Relaxed structures from a DFT study of the aqueous cleavage of the Si-O bond of Si(OSiH3)2(CH3)-OSiH3 (a cluster model of a low-k organosilicate) by HCl; 3 further explicit waters, its parts already together

They can include metastable forms and fragments. Learned potentials proposed many of the starting structures.

The reactants' complex (1 C, 1 Cl, 19 H, 6 O and 4 Si atoms, singlet), relaxed in B3LYP-D4 in a continuum of water:
31
pbc="F F F"
C 0.838 0.694 -1.53
Si 0.784 -0.379 -0.048
O -0.612 -1.275 -0.031
Si -0.912 -2.906 0.173
O 2.006 -1.445 0.06
Si 3.457 -2.077 -0.392
O 0.783 0.532 1.321
Si 1.515 0.457 2.812
Cl -1.425 4.116 -1.278
O -2.855 1.573 -2.275
O -1.575 2.282 1.2
O -2.757 0.418 -0.025
H 0.764 0.091 -2.449
H 0.006 1.414 -1.513
H 1.783 1.26 -1.557
H -0.25 -3.67 -0.908
H -2.379 -3.069 0.104
H -0.401 -3.346 1.491
H 3.295 -3.537 -0.58
H 3.903 -1.449 -1.658
H 4.448 -1.812 0.677
H 1.199 -0.836 3.463
H 2.981 0.592 2.654
H 0.977 1.579 3.61
H -0.693 1.883 1.329
H -2.427 2.442 -2.044
H -3.755 1.795 -2.563
H -2.338 1.19 0.549
H -1.461 2.936 0.458
H -2.848 0.828 -0.979
H -2.051 -0.28 -0.071

The products' complex (1 C, 1 Cl, 19 H, 6 O and 4 Si atoms, singlet), relaxed in B3LYP-D4 in a continuum of water:
31
pbc="F F F"
C -1.806 0.756 -0.466
Si -0.221 1.543 0.007
O 0.783 1.75 -1.245
Si 1.902 2.599 -2.11
O 0.539 0.748 1.217
Si 2.013 0.057 1.575
O 0.93 -1.512 -0.832
Si 1.173 -1.327 -2.447
Cl -0.627 3.451 0.781
O -1.183 -2.904 0.012
O -1.318 0.083 3.307
O -2.752 -1.833 1.963
H -1.626 -0.261 -0.842
H -2.477 0.697 0.404
H -2.299 1.346 -1.254
H 1.691 4.05 -1.897
H 3.26 2.218 -1.662
H 1.725 2.264 -3.54
H 2.949 0.196 0.442
H 1.805 -1.355 1.953
H 2.55 0.794 2.745
H 2.404 -0.52 -2.613
H 0.036 -0.643 -3.114
H 1.369 -2.641 -3.118
H -0.677 0.399 2.639
H 0.139 -2.021 -0.506
H -1.736 -2.509 0.735
H -1.828 0.87 3.553
H -3.5 -1.39 1.535
H -0.941 -3.788 0.327
H -2.277 -1.116 2.452

An intermediate (1 C, 1 Cl, 19 H, 6 O and 4 Si atoms, singlet), relaxed in B3LYP-D4 in a continuum of water:
31
pbc="F F F"
C 0.048 1.738 -2.078
Si 0.078 1.214 -0.301
O -1.199 0.365 0.315
Si -2.844 0.558 0.432
O 1.302 1.606 0.718
Si 1.829 2.717 1.819
O 0.995 -0.385 -0.615
Si 2.519 -0.793 -0.001
Cl -1.041 3.3 0.318
O -0.263 -1.985 -2.036
O -0.489 -1.977 1.778
O -1.204 -3.688 -0.217
H 0.403 0.941 -2.746
H -0.97 2.032 -2.372
H 0.697 2.619 -2.205
H -3.396 -0.818 0.488
H -3.213 1.273 1.672
H -3.383 1.253 -0.757
H 0.894 2.829 2.96
H 2.043 4.04 1.192
H 3.13 2.199 2.308
H 3.524 0.177 -0.476
H 2.787 -2.13 -0.577
H 2.492 -0.87 1.471
H 0.491 -1.086 -1.239
H 0.299 -2.458 -2.67
H -0.64 -2.68 -1.421
H -1.033 -1.962 2.58
H -0.675 -1.128 1.326
H -1.01 -3.13 0.579
H -2.169 -3.771 -0.241

A reactant or product on its own (1 C, 1 Cl, 9 H, 2 O and 3 Si atoms, singlet), relaxed in B3LYP-D4 in a continuum of water:
16
pbc="F F F"
C -1.594 1.605 -1.207
Si -0.325 0.785 -0.171
Cl 0.666 2.205 1.013
O -0.99 -0.287 0.852
Si -0.833 -1.279 2.163
O 0.812 0.065 -1.077
Si 2.244 -0.747 -1.201
H -1.129 2.348 -1.873
H -2.339 2.113 -0.574
H -2.111 0.852 -1.824
H -0.798 -0.461 3.398
H 0.419 -2.064 2.047
H -2.003 -2.184 2.184
H 3.272 -0.071 -0.375
H 2.646 -0.738 -2.625
H 2.062 -2.141 -0.731
